Relaxed point defects in SrTiO3 (I4/mcm)

Each is one defect in a periodic cell, named by the atoms that it adds and removes. Nearby atoms may have rearranged, and its site needn't be the most stable one. Unless it was free, the lattice is the bulk crystal's, which may come from another functional.

One Ti vacancy (O48Sr16Ti15), relaxed in r2SCAN:
79
Lattice="-11.0362 0 0 0 -11.0362 0 5.5181 5.5181 7.8269" pbc="T T T"
O -4.348 -9.518 0.007
Ti -2.71 -8.317 0.011
Ti -8.163 -8.243 0.034
O -9.577 -6.808 0.04
Ti 0.002 -5.528 0.016
Ti -2.679 -2.764 0.011
O -1.332 -1.631 0.009
O -4.105 -1.278 0.018
Ti -5.48 0.006 0.029
O -4.062 -6.751 0.102
Ti -5.414 -5.521 0.072
O -9.903 -9.582 0.158
O -10.207 0.125 0.645
Sr -2.609 -0.005 1.829
O -0.018 0.215 1.814
O -0.039 -5.481 1.944
O -5.691 -5.432 1.888
O -8.305 -2.736 1.873
O -5.566 0.009 1.95
O -8.229 -8.273 1.958
Sr -5.482 -8.295 1.978
O -2.684 -8.347 1.952
Sr -0.001 -8.224 2.007
Sr -8.274 -5.541 2.027
Sr -2.714 -5.533 1.985
Sr -5.47 -2.753 2
O -2.784 -2.809 1.958
Sr -0.023 -2.768 1.993
Sr -8.133 0.018 2.082
O -4.191 -6.963 3.691
O -4.081 -4.186 3.824
O 1.302 -1.402 3.751
O -1.436 -1.295 3.825
O 1.311 -6.94 3.868
O -6.973 -6.842 3.912
O -1.449 -6.833 3.921
O 1.418 -4.179 3.885
Ti -8.246 -2.761 3.948
Ti -2.757 -2.789 3.895
O -4.199 -1.435 3.889
O -6.957 -1.316 3.912
O -4.071 1.315 3.899
O 1.437 1.332 3.911
O -6.839 1.441 3.943
Ti -8.235 2.745 3.934
Ti -2.75 2.757 3.91
Ti -5.47 -5.552 3.969
Ti 0.048 -5.519 3.952
O -6.875 -4.058 3.967
O -1.331 -4.063 3.952
Ti -5.452 -0.027 3.952
Ti 0.061 -0.01 4.022
O -1.316 1.45 3.992
O -5.351 -5.615 5.725
Sr -2.729 -5.493 5.838
O 2.611 -2.625 5.818
Sr -2.773 -0.094 5.794
O 0.057 -0.099 5.834
Sr 2.897 -5.586 5.922
O 0.006 -5.526 5.859
O -2.862 -2.784 5.878
Sr 0.028 -2.792 5.858
O -5.473 0.001 5.867
Sr 2.804 -0.018 5.888
Sr -5.551 2.795 5.868
Sr 0.058 2.798 5.863
O 2.699 2.77 5.85
O -2.966 2.934 5.887
Sr -5.529 -2.927 5.974
O 3.86 -4.177 7.635
O -1.568 1.219 7.639
O -1.561 -4.261 7.795
O -1.288 -1.519 7.767
O 4.24 -1.474 7.797
O 3.956 1.193 7.787
O 1.16 1.5 7.791
O -4.345 1.624 7.824
Ti -2.654 2.599 7.799
O -1.434 4.076 7.784
